Relaxed surfaces of TaTe2 (C2/m)

Miller indices refer to the conventional cell with roughly a = 19.3 Å, b = 3.7 Å, c = 9.4 Å, beta = 134.2°. A slab's termination, or an adsorbate's site, needn't be the most stable one. Unless it was free, the lattice is the bulk crystal's, which may come from another functional.

A (001) slab (6 Ta and 12 Te atoms), relaxed in r2SCAN+D4:
18
Lattice="3.6702 0 0 1.8351 9.6931 0 0 0 25.7353" pbc="T T F"
Te 1.835 1.008 7.535
Te 1.835 7.608 7.458
Te 3.67 4.329 7.993
Ta 3.67 6.906 9.389
Ta 1.835 2.789 9.531
Ta 1.835 9.683 9.461
Te 1.835 5.366 10.891
Te 3.67 2.074 11.435
Te 3.67 8.7 11.363
Te 3.67 4.571 14.3
Te 1.835 7.639 14.372
Te 1.835 1.28 14.845
Ta 1.835 3.857 16.204
Ta 3.67 6.656 16.275
Ta 1.835 9.432 16.346
Te 3.67 2.316 17.742
Te 1.835 5.637 18.2
Te 3.67 8.73 18.277

A (31-2) slab (12 Ta and 24 Te atoms), relaxed in r2SCAN+D4:
36
Lattice="7.7139 0 0 2.5202 10.8588 0 0 0 27.2014" pbc="T T F"
Te 6.002 5.957 7.426
Te 5.229 2.319 7.461
Te 6.814 9.531 7.455
Ta 4.873 0.446 9.408
Ta 5.743 4.164 9.435
Ta 6.516 7.682 9.503
Te 4.113 8.244 10.398
Te 3.395 4.695 10.481
Te 2.632 1.001 10.607
Te 6.653 1.996 10.886
Te 8.298 9.196 10.928
Te 7.501 5.592 10.971
Ta 4.242 2.805 12.34
Ta 5.026 6.335 12.349
Ta 5.765 9.444 12.314
Te 2.454 6.823 13.222
Te 3.332 10.296 13.288
Te 1.832 3.163 13.485
Te 4.964 0.422 13.716
Te 5.984 4.148 13.913
Te 6.862 7.62 13.979
Ta 2.554 0.779 14.861
Ta 3.551 4.999 14.887
Ta 4.29 8.109 14.852
Te 9.529 8.852 16.23
Te 7.857 1.589 16.316
Te 8.732 5.247 16.274
Te 4.164 2.584 16.595
Te 5.921 9.748 16.72
Te 5.203 6.2 16.804
Ta 2.8 6.762 17.698
Ta 1.923 3.139 17.794
Ta 3.573 10.28 17.766
Te 1.567 1.266 19.741
Te 2.502 4.913 19.746
Te 3.314 8.487 19.776

A (31-2) slab (18 Ta and 36 Te atoms), relaxed in r2SCAN+D4:
54
Lattice="7.7139 0 0 2.5202 10.8588 0 0 0 33.0152" pbc="T T F"
Te 6.057 5.97 7.393
Te 5.384 2.362 7.454
Te 6.947 9.556 7.46
Ta 4.948 0.516 9.4
Ta 6.587 7.643 9.441
Ta 5.776 4.215 9.473
Te 3.326 4.772 10.293
Te 4.206 8.254 10.373
Te 2.69 1.065 10.576
Te 6.734 2.014 10.915
Te 8.3 9.238 10.933
Te 7.594 5.615 10.956
Ta 4.395 3.033 12.135
Ta 5.043 6.105 12.199
Ta 5.761 9.521 12.326
Te 2.499 6.798 13.199
Te 3.33 10.315 13.303
Te 2.017 3.051 13.5
Te 4.689 0.59 13.725
Te 6.102 4.125 13.925
Te 6.799 7.622 13.903
Ta 3.626 4.963 14.806
Ta 4.27 8.108 14.848
Ta 2.286 0.707 15.279
Te 9.533 8.908 16.184
Te 7.587 1.537 16.264
Te 1.257 5.071 16.41
Te 3.793 2.64 16.605
Te 5.177 6.174 16.751
Te 5.751 9.663 16.831
Ta 2.764 7.005 17.737
Ta 1.423 2.749 18.209
Ta 3.299 10.463 18.167
Te 5.965 0.089 19.112
Te 6.661 3.587 19.09
Te 8.075 7.121 19.291
Te 3.032 4.66 19.515
Te 4.24 8.256 19.712
Te 2.55 0.914 19.816
Ta 9.522 9.049 20.69
Ta 7.72 1.606 20.817
Ta 8.368 4.679 20.88
Te 5.17 2.097 22.06
Te 6.03 5.698 22.1
Te 6.984 9.332 22.082
Te 2.36 6.647 22.439
Te 3.363 10.317 22.642
Te 1.723 2.939 22.722
Ta 6.988 3.497 23.542
Ta 6.177 0.069 23.574
Ta 7.815 7.196 23.616
Te 6.707 1.742 25.622
Te 7.379 5.35 25.561
Te 8.337 9.015 25.555

A (20-1) slab (6 Ta and 12 Te atoms), relaxed in r2SCAN+D4:
18
Lattice="3.6702 0 0 -1.8351 7.4924 0 0 0 30.5043" pbc="T T F"
Te 1.834 4.575 7.056
Te -0.001 0.804 8.102
Ta -0.001 6.238 8.216
Te -0.001 5.381 10.682
Te 1.834 2.173 10.927
Ta -0.001 0.066 10.956
Ta 1.835 1.045 13.385
Te 1.835 6.488 13.567
Te 0 3.056 14.204
Te 1.835 0.887 16.3
Te 1.835 4.948 16.937
Ta 0 2.898 17.119
Ta 1.836 3.877 19.548
Te 0.001 1.77 19.578
Te 0.001 6.055 19.823
Ta 0.001 5.198 22.289
Te 1.836 3.14 22.403
Te 1.836 6.861 23.448

A (20-3) slab (12 Ta and 24 Te atoms), relaxed in r2SCAN+D4:
36
Lattice="3.6702 0 0 1.8351 23.455 0 0 0 28.4104" pbc="T T F"
Te 3.67 17.032 7.595
Te 1.835 20.079 8.402
Ta 1.835 15.768 9.224
Te 3.67 13.798 9.704
Te 3.67 23.097 9.86
Ta 3.67 18.688 10.021
Te 3.67 2.936 10.273
Ta 1.835 21.167 10.882
Te 1.835 5.872 11.246
Te 1.835 17.055 11.494
Ta 1.835 1.721 11.927
Te 3.67 19.956 12.539
Te 3.67 8.935 12.632
Ta 3.67 4.345 12.789
Te 1.835 23.257 12.904
Te 1.835 12.187 13.127
Ta 1.835 7.035 13.657
Te 3.67 15.119 14.069
Te 1.835 2.87 14.342
Ta 3.67 10.954 14.753
Te 3.67 5.802 15.284
Te 1.835 18.187 15.507
Ta 1.835 13.643 15.621
Te 1.835 9.054 15.779
Te 3.67 21.488 15.872
Ta 3.67 16.268 16.483
Te 3.67 0.934 16.916
Te 3.67 12.116 17.164
Ta 1.835 20.277 17.528
Te 1.835 15.053 18.138
Ta 3.67 22.756 18.39
Te 3.67 18.346 18.551
Te 1.835 4.191 18.706
Ta 3.67 2.22 19.186
Te 1.835 21.365 20.008
Te 1.835 0.957 20.816

A (40-1) slab (9 Ta and 18 Te atoms), relaxed in r2SCAN+D4:
27
Lattice="3.6702 0 0 -1.8351 14.1538 0 0 0 33.3681" pbc="T T F"
Te 0 0.401 7.208
Ta 1.835 0.802 9.188
Te 0 2.435 10.442
Te 0 12.694 10.515
Te 1.835 5.835 11.996
Ta 0 0.041 12.148
Te 1.835 1.669 13.465
Te 1.835 11.698 13.48
Ta 0 6.439 13.945
Ta 0 13.402 14.655
Te 1.835 8.197 15.027
Te 0 4.19 15.307
Te 0 0.273 16.564
Ta 1.835 5.845 16.684
Te 0 11.417 16.804
Te 0 7.5 18.061
Te 1.835 3.493 18.342
Ta 1.835 12.442 18.713
Ta 0 5.251 19.423
Te 1.835 10.021 19.903
Te 0 14.146 19.888
Ta 0 11.65 21.22
Te 1.835 5.855 21.372
Te 0 9.255 22.926
Te 1.835 13.15 22.853
Ta 1.835 10.888 24.18
Te 0 11.289 26.16

A (40-1) slab (15 Ta and 30 Te atoms), relaxed in r2SCAN+D4:
45
Lattice="3.6702 0 0 -1.8351 14.1538 0 0 0 42.7429" pbc="T T F"
Te 0 0.463 7.207
Ta 1.835 0.847 9.189
Te 0 2.47 10.459
Te 0 12.727 10.495
Te 1.835 6.055 11.935
Ta 0 0.052 12.146
Te 1.835 1.687 13.463
Te 1.835 11.695 13.454
Ta 0 6.578 13.896
Ta 0 13.406 14.627
Te 1.835 8.223 15.125
Te 0 4.339 15.247
Te 0 0.28 16.528
Ta 1.835 5.844 16.846
Te 0 11.424 16.79
Te 1.835 3.361 18.195
Te 0 7.491 18.15
Ta 1.835 12.478 18.684
Ta 0 5.071 19.347
Te 1.835 10.113 19.919
Te 0 14.139 19.869
Te 1.835 6.121 21.242
Ta 0 11.69 21.371
Te 0 3.105 21.501
Te 1.835 13.268 22.824
Te 0 9.241 22.874
Ta 1.835 4.155 23.396
Ta 1.835 10.902 24.059
Te 0 5.865 24.548
Te 1.835 1.735 24.593
Ta 0 3.382 25.896
Te 0 11.956 25.953
Te 1.835 8.946 26.215
Te 1.835 4.888 27.496
Te 0 1.004 27.618
Ta 0 9.975 28.116
Ta 1.835 2.649 28.847
Te 0 7.54 29.279
Te 1.835 11.685 29.289
Ta 1.835 9.175 30.597
Te 0 3.172 30.808
Te 0 10.654 32.248
Te 1.835 6.757 32.284
Ta 0 8.379 33.554
Te 1.835 8.763 35.536

A (30-2) slab (15 Ta and 30 Te atoms), relaxed in r2SCAN+D4:
45
Lattice="3.6702 0 0 0 27.8648 0 0 0 30.1709" pbc="T T F"
Te 0 12.847 7.488
Te 0 8.993 7.747
Ta 1.835 10.947 8.287
Te 1.835 15.108 9.689
Te 1.835 5.851 10.029
Te 1.835 2.008 10.287
Ta 0 13.104 10.415
Ta 0 3.961 10.839
Te 1.835 10.962 10.895
Te 0 8.077 12.219
Te 0 26.6 12.198
Ta 1.835 14.832 12.385
Te 0 17.014 12.438
Te 0 22.789 12.592
Ta 1.835 6.11 12.966
Ta 1.835 24.756 13.13
Te 0 12.964 13.232
Te 0 3.971 13.455
Te 1.835 0.942 14.41
Te 1.835 19.652 14.364
Ta 0 7.867 14.911
Te 1.835 10.021 14.994
Ta 0 26.762 15.085
Te 1.835 15.638 15.177
Ta 0 17.792 15.26
Te 1.835 6.007 15.806
Te 1.835 24.717 15.761
Te 0 21.688 16.716
Te 0 12.694 16.938
Ta 1.835 0.903 17.041
Ta 1.835 19.549 17.205
Te 0 2.87 17.579
Te 0 8.645 17.733
Ta 1.835 10.827 17.786
Te 0 17.582 17.952
Te 0 26.924 17.973
Te 1.835 14.697 19.276
Ta 0 21.698 19.332
Ta 0 12.555 19.756
Te 1.835 23.651 19.884
Te 1.835 19.808 20.142
Te 1.835 10.551 20.482
Ta 1.835 14.712 21.884
Te 0 16.666 22.423
Te 0 12.812 22.683

A (30-2) slab (24 Ta and 48 Te atoms), relaxed in r2SCAN+D4:
72
Lattice="3.6702 0 0 0 27.8648 0 0 0 37.3137" pbc="T T F"
Te 0 12.996 7.524
Te 0 9.139 7.735
Ta 1.835 11.086 8.297
Te 1.835 15.233 9.747
Te 1.835 5.9 9.869
Te 1.835 2.042 10.054
Ta 0 13.223 10.458
Ta 0 3.986 10.632
Te 1.835 11.074 10.904
Te 0 8.095 12.113
Te 0 26.681 12.238
Ta 1.835 14.918 12.44
Te 0 22.829 12.377
Te 0 17.1 12.53
Ta 1.835 6.104 12.807
Ta 1.835 24.762 12.988
Te 0 3.951 13.242
Te 0 13.04 13.272
Te 1.835 0.992 14.491
Te 1.835 19.722 14.568
Ta 0 7.801 14.8
Te 1.835 9.969 14.933
Te 1.835 15.682 15.24
Ta 0 26.865 15.18
Ta 0 17.833 15.36
Te 1.835 5.916 15.625
Te 1.835 24.707 15.6
Te 0 21.73 16.908
Te 0 12.626 16.983
Ta 1.835 0.7 17.179
Te 0 2.868 17.321
Ta 1.835 19.646 17.458
Te 0 8.576 17.613
Ta 1.835 10.738 17.747
Te 0 17.575 18.016
Te 0 26.677 17.995
Te 1.835 5.534 19.318
Te 1.835 14.637 19.298
Ta 0 21.474 19.567
Te 1.835 23.636 19.701
Ta 0 12.566 19.855
Te 1.835 1.479 19.992
Ta 0 3.646 20.135
Te 1.835 19.586 20.33
Te 1.835 10.481 20.406
Te 0 7.504 21.714
Te 0 26.295 21.689
Ta 1.835 14.379 21.954
Ta 1.835 5.346 22.134
Te 0 16.53 22.073
Te 0 22.242 22.38
Ta 1.835 24.41 22.513
Te 0 12.489 22.746
Te 0 3.354 22.822
Te 1.835 19.171 24.042
Te 1.835 0.396 24.072
Ta 0 7.449 24.326
Ta 0 26.108 24.507
Te 1.835 15.112 24.784
Te 1.835 9.383 24.937
Ta 0 17.294 24.874
Te 1.835 5.531 25.075
Te 1.835 24.116 25.201
Te 0 21.138 26.41
Ta 1.835 0.36 26.682
Ta 1.835 18.988 26.856
Te 0 2.305 27.259
Te 0 26.311 27.445
Te 0 16.978 27.566
Ta 0 21.126 29.017
Te 1.835 23.073 29.579
Te 1.835 19.215 29.79

A (40-3) slab (12 Ta and 24 Te atoms), relaxed in r2SCAN+D4 with the first 18 atoms held:
36
Lattice="3.6702 0 0 1.8351 20.8968 0 0 0 30.1506" pbc="T T F"
Te 3.67 18.849 12.073
Ta 1.835 16.691 12.194
Te 3.67 9.861 12.703
Te 3.67 14.904 13.176
Ta 1.835 7.861 13.488
Te 3.67 0.818 13.8
Te 3.67 5.861 14.273
Ta 3.67 19.927 14.782
Te 1.835 17.77 14.902
Te 1.835 12.062 15.248
Ta 3.67 9.905 15.368
Te 1.835 3.074 15.878
Te 1.835 8.117 16.351
Ta 3.67 1.074 16.663
Te 3.67 14.929 16.975
Te 3.67 19.971 17.447
Ta 1.835 13.141 17.957
Te 3.67 10.984 18.077
Te 3.67 14.266 7.485
Te 3.67 10.451 8.094
Ta 1.835 12.446 8.458
Te 1.835 16.721 9.482
Ta 3.67 14.783 10.371
Te 1.835 7.449 10.618
Te 1.835 12.691 11.053
Te 1.835 3.655 11.298
Ta 3.67 5.662 11.657
Ta 1.835 3.273 18.493
Te 3.67 5.281 18.853
Te 1.835 17.141 19.097
Te 3.67 1.487 19.533
Ta 3.67 15.049 19.78
Te 1.835 13.111 20.668
Ta 1.835 17.387 21.693
Te 3.67 19.381 22.056
Te 3.67 15.566 22.666

A (40-3) slab (18 Ta and 36 Te atoms), relaxed in r2SCAN+D4 with the first 18 atoms held:
54
Lattice="3.6702 0 0 1.8351 20.8968 0 0 0 36.5003" pbc="T T F"
Te 1.835 12.062 15.248
Ta 3.67 9.905 15.368
Te 1.835 3.074 15.878
Te 1.835 8.117 16.351
Ta 3.67 1.074 16.663
Te 3.67 14.929 16.975
Te 3.67 19.971 17.447
Ta 1.835 13.141 17.957
Te 3.67 10.984 18.077
Te 3.67 5.275 18.423
Ta 1.835 3.118 18.543
Te 1.835 17.185 19.053
Te 3.67 1.331 19.526
Ta 3.67 15.185 19.838
Te 1.835 8.142 20.149
Te 1.835 13.185 20.622
Ta 3.67 6.354 21.132
Te 1.835 4.197 21.252
Te 3.67 14.257 7.535
Te 3.67 10.446 8.156
Ta 1.835 12.441 8.51
Te 1.835 16.72 9.499
Ta 3.67 14.801 10.427
Te 1.835 7.485 10.645
Te 1.835 12.712 11.103
Te 1.835 3.67 11.22
Ta 3.67 5.661 11.607
Te 3.67 18.878 12.054
Ta 1.835 16.7 12.209
Te 3.67 9.899 12.662
Te 3.67 14.926 13.245
Ta 1.835 7.986 13.541
Te 3.67 0.819 13.78
Te 3.67 5.892 14.209
Ta 3.67 19.927 14.78
Te 1.835 17.777 14.904
Te 3.67 19.379 21.596
Ta 1.835 17.229 21.72
Te 3.67 10.368 22.291
Te 3.67 15.44 22.721
Ta 1.835 8.273 22.959
Te 3.67 1.333 23.256
Te 3.67 6.36 23.838
Ta 3.67 20.456 24.291
Te 1.835 18.278 24.446
Ta 3.67 10.598 24.893
Te 1.835 12.589 25.28
Te 1.835 3.547 25.397
Te 1.835 8.774 25.855
Ta 3.67 1.459 26.074
Te 3.67 20.436 27.001
Ta 1.835 3.818 27.991
Te 3.67 5.813 28.345
Te 3.67 2.002 28.966

A (201) slab (9 Ta and 18 Te atoms), relaxed in r2SCAN+D4:
27
Lattice="3.6702 0 0 1.8351 17.7141 0 0 0 28.3575" pbc="T T F"
Te 3.67 4.005 7.837
Te 1.835 0.23 8.347
Ta 1.835 2.658 9.347
Te 1.835 14.973 9.396
Ta 1.835 17.575 10.532
Te 3.67 12.216 11.206
Te 3.67 2.661 11.401
Ta 3.67 15.124 11.466
Te 1.835 8.977 12.016
Te 3.67 17.547 12.63
Te 3.67 6.108 13.11
Ta 1.835 11.37 13.201
Te 1.835 14.276 13.45
Ta 3.67 8.774 14.179
Te 1.835 3.271 14.907
Ta 1.835 6.177 15.156
Te 3.67 11.44 15.248
Te 0 0.001 15.728
Te 1.835 8.571 16.341
Ta 3.67 2.424 16.891
Te 3.67 14.887 16.957
Te 3.67 5.331 17.152
Ta 3.67 17.686 17.825
Te 1.835 2.575 18.961
Ta 1.835 14.889 19.01
Te 1.835 17.318 20.01
Te 3.67 13.543 20.52
